Relaxed structures: Ca3Mn on amorphous HfSiO4

The learned potential PET-MAD made the oxide and the electrode by melting and quenching. DFT then relaxed the atoms toward forces of 0.1 eV/Å.

A periodic stack of oxide and electrode (Ca26Hf19Mn8O76Si19), relaxed in r2SCAN:
148
Lattice="10.5 0 0 0 10.5 0 0 0 26.1181" pbc="T T T"
O 10.251 1.028 0.441
O 7.198 1.486 0.407
Hf 6.697 3.565 0.416
O 9.724 8.798 0.354
O 4.826 0.295 0.452
O 6.082 7.058 0.496
O 2.588 8.971 0.887
O 6.992 9.431 0.883
O 4.861 4.795 1.04
Hf 2.906 0.647 1.115
Si 6.305 0.369 1.18
O 9.689 6.527 1.328
O 2.924 6.626 1.46
O 1.082 4.423 1.565
O 3.215 2.446 1.745
Si 6.426 8.105 1.665
Si 10.152 1.135 2.043
Hf 2.974 4.382 1.995
Hf 9.739 4.518 2.135
O 7.348 4.339 2.315
O 9.663 2.574 2.546
Hf 9.421 8.448 2.507
O 5.114 8.503 2.519
O 1.206 0.799 2.559
O 7.633 7.711 2.64
O 9.256 10.399 2.575
O 6.147 0.655 2.741
Hf 3.063 8.077 2.825
O 3.368 10.145 3.124
O 0.988 8.166 3.352
O 5.207 3.422 3.718
Si 6.419 4.503 3.665
O 5.882 6.042 3.839
O 2.641 4.644 3.897
O 10.026 5.307 3.98
Hf 5.29 10.22 4.221
Hf 2.112 0.669 4.435
O 3.754 7.433 4.59
O 9.378 8.66 4.651
Si 0.455 8.428 4.922
O 1.52 2.424 5.02
Si 5.288 7.044 5.012
O 3.973 1.036 5.128
O 7.14 4.048 5.077
O 6.038 8.515 5.141
Si 2.317 3.821 5.234
O 6.45 0.803 5.481
Si 10.457 5.588 5.505
O 1.274 9.708 5.464
Hf 5.471 2.619 5.62
O 0.616 7.07 5.786
O 3.637 3.596 6.133
O 1.166 4.628 6.104
Ca 7.836 9.515 6.262
O 5.473 6.21 6.404
O 9.267 5.368 6.582
Hf 7.234 5.215 6.881
O 6.075 3.536 7.35
Ca 0.328 3.038 7.873
Ca 4.013 4.927 7.983
Ca 9.966 6.384 8.72
Ca 7.082 3.212 9.539
Ca 9.477 10.223 10.099
Mn 1.811 4.708 10.341
Ca 6.353 7.182 10.252
Mn 0.183 3.641 10.665
Ca 2.641 1.93 10.814
Mn 3.625 4.921 10.884
Ca 2.458 7.739 11.251
Ca 9.566 5.801 12.104
Ca 5.935 0.299 12.157
Ca 5.777 4.114 12.948
Ca 9.601 1.945 13.011
Ca 2.078 4.386 13.321
Ca 8.666 8.683 13.99
Ca 5.093 7.784 14.252
Ca 2.845 1.094 15.141
Ca 8.93 4.666 15.626
Ca 1.285 7.243 15.811
Ca 6.661 1.336 15.9
Mn 7.166 8.966 16.48
Ca 4.957 4.689 16.71
Mn 6.906 7.005 16.658
Mn 8.964 7.452 16.739
Ca 9.9 10.24 17.171
Ca 4.429 9.18 17.585
Mn 7.431 5.503 18.006
Mn 9.379 6.143 18.106
Si 3.539 2.001 18.279
O 4.08 3.652 18.565
Ca 1.987 4.753 18.711
Ca 8.858 3.178 18.995
O 2.136 2.241 19.231
O 4.708 1.386 19.441
Ca 7.369 8.005 19.512
O 3.924 9.204 19.82
Hf 5.472 3.329 20.124
O 2.56 6.744 20.425
O 7.313 2.825 20.644
O 5.218 7.151 20.702
Si 3.731 7.876 20.687
O 10.144 2.597 20.951
Hf 1.555 2.343 21.128
O 1.9 4.367 21.128
Hf 4.439 0.329 21.245
O 2.346 0.351 21.49
O 4.364 2.35 21.717
O 5.102 4.705 21.68
Si 1.78 5.893 21.661
O 6.248 9.96 21.679
O 8.653 0.471 21.915
Si 5.748 6.172 21.918
O 0.256 6.364 21.859
O 7.322 5.958 21.954
Hf 8.484 2.402 22.223
O 8.37 8.341 22.243
O 3.402 8.434 22.208
Si 7.685 9.797 22.457
Hf 9.03 6.471 22.809
O 2.611 6.163 23.023
O 1.533 1.929 23.181
O 5.162 6.921 23.256
O 4.223 0.165 23.426
O 6.788 2.431 23.38
O 9.174 4.28 23.404
Si 3.596 7.357 23.547
Hf 2.197 10.375 23.463
Hf 4.976 3.467 23.57
O 0.331 9.912 24.042
O 7.524 10.136 24.088
O 9.25 1.919 24.264
O 3.131 3.671 24.363
Hf 5.701 0.986 24.535
Si 1.932 2.665 24.58
O 2.86 8.479 24.553
O 9.21 6.839 24.728
Si 9.574 3.447 24.767
O 6.106 4.979 25.007
Hf 9.368 0 25.123
O 0.655 3.494 25.127
O 3.825 6.581 25.31
O 2.33 1.217 25.351
O 5.239 2.666 25.537
O 1.126 7.016 25.715
Si 5.181 5.892 25.984
Si 10.062 7.246 26.02
O 8.736 3.912 26.107
Si 2.594 7.579 26.093

A periodic stack of oxide and electrode (Ca26Hf19Mn8O76Si19), relaxed in r2SCAN:
148
Lattice="10.5 0 0 0 10.5 0 0 0 25.6022" pbc="T T T"
O 9.407 3.641 0.058
O 4.103 9.95 0.243
O 2.058 3.285 0.276
Si 9.136 9.001 0.323
O 8.776 0.083 0.635
O 5.8 7.755 0.613
Hf 7.672 4.296 0.696
O 1.696 0.424 0.834
Hf 0.312 4.54 1.037
O 4.537 1.783 1.205
O 2.812 7.859 1.202
O 8.977 8.077 1.631
Hf 2.365 1.965 1.74
O 7.331 2.289 1.66
Si 7.832 0.72 1.767
O 8.989 5.238 1.944
Hf 5.043 9.032 1.927
O 5.946 4.596 2.036
O 6.489 10.394 2.099
O 0.886 6.224 2.348
O 0.621 2.954 2.378
Si 2.21 7.184 2.557
Hf 5.504 2.742 2.802
O 8.829 0.657 3.126
O 3.521 3.099 3.119
O 3.686 9.927 3.115
O 3.492 6.455 3.248
Hf 9.33 6.832 3.168
O 1.513 8.491 3.37
O 5.757 8.015 3.488
O 1.738 0.906 3.689
Hf 5.476 5.966 3.673
Si 2.304 9.838 3.912
O 7.514 6.435 3.987
Hf 10.365 2.161 4.069
O 8.924 8.629 4.278
O 8.718 3.166 4.393
O 5.136 1.664 4.486
O 6.191 4.093 4.507
Si 8.806 10.215 4.505
O 10.074 5.948 4.998
Hf 3.218 2.466 5.086
O 7.354 10.246 5.214
O 10.007 0.473 5.28
O 1.153 3.014 5.309
Hf 6.93 8.115 5.275
Si 7.496 3.595 5.368
O 2.418 9.643 5.528
O 5.27 6.689 5.649
O 3.398 4.257 5.777
Hf 1.477 5.017 6.048
Hf 3.695 8.156 6.191
Hf 5.717 0.738 6.272
O 7.048 2.35 6.3
O 5.413 9.235 6.279
O 8.083 4.691 6.431
Si 9.128 5.978 6.366
O 2.43 6.662 6.559
O 8.208 7.285 6.589
O 3.816 1.438 6.706
Ca 0.899 0.207 7.142
O 10.341 5.696 7.429
Ca 4.594 5.292 7.452
Ca 7.692 2.459 8.459
Ca 1.4 7.242 8.587
Ca 3.362 2.019 8.91
Ca 0.259 4.056 9.035
Ca 4.81 8.731 9.568
Ca 8.552 9.622 9.572
Mn 0.061 1.347 10.208
Ca 7.574 5.459 10.989
Mn 9.093 2.695 11.076
Ca 3.142 5.01 11.27
Ca 6.13 1.892 11.538
Mn 0.854 2.645 11.648
Ca 2.419 0.135 11.816
Mn 0.037 4.638 12.006
Ca 0.275 7.562 12.103
Ca 9.288 0.396 12.81
Mn 8.536 3.284 12.922
Mn 2.115 2.986 13.467
Mn 1.306 4.994 13.559
Ca 6.279 8.592 13.585
Mn 0.009 3.072 13.768
Ca 5.202 4.777 14.302
Ca 9.035 5.738 14.558
Ca 4.582 1.312 14.837
Ca 2.583 7.658 14.944
Ca 1.187 0.645 15.285
Ca 8.15 2.134 15.727
Ca 1.605 4.156 16.286
Ca 9.151 8.857 16.992
Ca 5.116 9.702 17.656
Ca 5 3.521 18.019
O 2.761 3.752 18.294
O 0.481 4.819 18.584
Ca 2.223 1.405 18.734
O 8.981 6.651 19.091
O 8.478 4.034 19.192
O 8.648 9.444 19.19
Si 1.848 4.394 19.438
Si 9.598 5.186 19.385
O 6.28 0.072 19.492
O 6.157 2.954 19.896
Si 7.823 0.089 20.002
O 8.433 1.567 20.085
O 2.518 5.624 20.22
Si 7.725 3.041 20.25
O 1.527 3.152 20.467
Hf 8.263 7.888 20.503
Hf 5.014 1.192 20.613
O 10.127 5.14 20.91
O 2.234 8.171 20.909
O 6.463 7.24 20.997
Si 2.511 6.689 21.45
O 7.802 9.828 21.494
O 3.784 2.765 21.771
O 8.02 3.558 21.754
Hf 2.743 9.861 21.81
O 1.648 1.041 21.934
Si 2.13 2.572 21.894
O 9.526 7.486 21.899
O 4.031 6.606 22.085
O 4.749 9.964 22.076
Si 10.198 6.05 22.247
Si 5.629 6.708 22.277
O 6.178 1.638 22.399
O 1.305 6.253 22.489
O 6.254 5.21 22.607
Hf 6.428 10.267 23.025
Si 7.732 4.47 23.056
O 1.625 3.425 23.178
Hf 5.056 3.178 23.344
O 9.107 5.332 23.256
O 6.031 7.697 23.538
O 2.558 9.269 23.656
O 3.785 4.481 24.187
O 4.112 1.753 24.305
O 7.032 3.576 24.252
Si 2.222 4.207 24.503
O 7.969 8.575 24.815
O 6.253 0.464 24.898
O 1.236 5.375 25.041
Si 6.795 7.44 25.023
O 7.357 5.957 25.202
O 0.098 8.844 25.307
Si 4.785 0.852 25.459
Hf 2.036 9.23 25.508
